Relaxed structures from a DFT study of the gas-phase addition OsO4 + SiH4 → OsO3(SiH3)(OH)

They can include metastable forms and fragments. Learned potentials proposed many of the starting structures.

A free molecule (4 H, 4 O, 1 Os and 1 Si atoms, singlet), relaxed in ωB97X-D3(BJ):
10
pbc="F F F"
Os 0.827 -0.346 -0.7
O 0.851 0.446 1.053
H 1.809 0.504 1.263
O 0.47 0.622 -2.031
O 0.373 -1.959 -0.865
O 2.533 -0.258 -0.361
Si -1.415 0.196 0.319
H -1.505 1.653 0.521
H -2.358 -0.247 -0.739
H -1.586 -0.612 1.54
